Relaxed structures: V2STe2

In V2STe2, the spins of the V atoms were started parallel, alternating in sign from one plane of V to the next, or absent. Indices refer to the conventional cell of the ordered crystal (P-6m2). The atoms, the lattice and the sizes of the moments relaxed in each state.

V2STe2 (P-6m2), spins ferromagnetic, relaxed in PBEsol (GPAW):
{"group": "P-6m2", "cell": {"a": 3.76, "c": 8.696}, "sites": [["S", "1b", 0, 0, 0.5], ["Te", "2i", "2/3", "1/3", 0.1848], ["V", "1c", "1/3", "2/3", 0], ["V", "1f", "2/3", "1/3", 0.5]]}

V2STe2 (P-6m2), spins alternating (0001) planes, relaxed in PBEsol (GPAW):
{"group": "P-6m2", "cell": {"a": 3.76, "c": 8.694}, "sites": [["S", "1b", 0, 0, 0.5], ["Te", "2h", "1/3", "2/3", 0.1848], ["V", "1d", "1/3", "2/3", 0.5], ["V", "1e", "2/3", "1/3", 0]]}

V2STe2 (started in P-6m2), spins alternating (11-20) planes, relaxed in PBEsol (GPAW):
{"group": "Amm2", "cell": {"a": 8.687, "b": 3.716, "c": 6.642}, "sites": [["S", "2b", 0.5, 0, 0.9876], ["Te", "4c", 0.1859, 0, 0.6734], ["V", "2a", 0, 0, 0.3423], ["V", "2b", 0.5, 0, 0.6567]]}

V2STe2 (P-6m2), no spin, relaxed in PBEsol (GPAW):
{"group": "P-6m2", "cell": {"a": 3.74, "c": 8.696}, "sites": [["S", "1b", 0, 0, 0.5], ["Te", "2i", "2/3", "1/3", 0.1867], ["V", "1c", "1/3", "2/3", 0], ["V", "1f", "2/3", "1/3", 0.5]]}

V2STe2 (P-6m2), no spin, relaxed in WC (Quantum ESPRESSO):
{"group": "P-6m2", "cell": {"a": 3.749, "c": 8.724}, "sites": [["S", "1b", 0, 0, 0.5], ["Te", "2i", "2/3", "1/3", 0.1868], ["V", "1c", "1/3", "2/3", 0], ["V", "1f", "2/3", "1/3", 0.5]]}
